Relaxed structures: K on InAlAs2(001)

The contact is strained to fit the semiconductor's face, in one or more orientations, and the learned potential PET-MAD chose the terminations. DFT then relaxed each cell, with the semiconductor's middle held.

A periodic cell with two interfaces (Al16As34In14K15), relaxed in r2SCAN:
79
Lattice="-8.3112 0 0 -4.1556 -8.3112 0 3.3201 -0.0967 36.1872" pbc="T T T"
As -6.233 -4.156 0
As -2.078 -4.156 0
As -6.233 0 0
As -2.078 0 0
In -10.389 -6.233 1.603
In -6.233 -6.233 1.603
In -6.233 -2.078 1.603
In -2.078 -2.078 1.603
As -8.311 -6.233 3.206
As -4.156 -6.233 3.206
As -8.311 -2.078 3.206
As -4.156 -2.078 3.206
Al -8.311 -8.311 4.554
Al -4.156 -8.311 4.554
Al -8.311 -4.156 4.554
Al -4.156 -4.156 4.554
As -6.234 -4.108 5.895
As -2.078 -4.122 5.926
As -6.234 -0.049 5.908
As -2.078 -0.05 5.878
In -6.234 -6.244 7.389
In -10.39 -6.254 7.456
In -6.235 -2.085 7.605
In -2.079 -2.054 7.597
As -8.279 -6.254 8.998
As -4.191 -6.248 8.997
As -8.314 -2.066 9.228
As -4.155 -2.065 9.227
Al -8.122 -8.201 10.488
Al -4.351 -8.198 10.484
Al -8.225 -4.275 10.456
Al -4.242 -4.269 10.458
As -10.394 -7.49 11.879
As -2.078 -4.809 11.853
As -6.234 -4.08 11.851
As -2.081 -0.131 11.988
K -4.227 -2.092 13.221
K 0.059 -2.109 13.18
K -7.899 -6.191 13.522
K -4.577 -6.178 13.5
As -10.412 -8.021 14.352
K -2.103 -4.977 15.93
K -0.087 -0.459 16.748
K -4.381 -0.411 16.941
K -6.221 -4.507 18.054
K -1.975 -3.844 20.679
K -6.181 -7.838 21.082
K -6.563 -1.158 21.156
As -0.855 -1.841 22.964
K -7.354 -4.315 23.778
K -3.145 -8.327 25.269
K -2.758 -0.411 25.309
K -2.734 -4.08 25.503
In -7.067 -5.688 27.099
In -7.069 -2.887 27.071
As -1.194 -6.407 27.433
As -4.651 -2.109 27.444
As -4.633 -6.395 27.468
As -1.142 -2.11 27.577
Al -4.856 -4.249 28.848
Al -0.948 -4.261 28.894
Al -4.982 -0.099 28.889
Al -0.812 -0.086 28.96
As -7.051 -4.264 30.195
As -7.072 -8.384 30.286
As -2.918 -4.258 30.339
As 1.273 -0.111 30.295
In -7.069 -6.33 31.889
In -2.913 -6.33 31.889
In -2.913 -2.175 31.889
In 1.242 -2.175 31.889
As -4.991 -6.33 33.492
As -0.835 -6.33 33.492
As -4.991 -2.175 33.492
As -0.835 -2.175 33.492
Al -4.991 -4.252 34.839
Al -0.835 -4.252 34.839
Al -4.991 -0.097 34.839
Al -0.836 -0.097 34.839
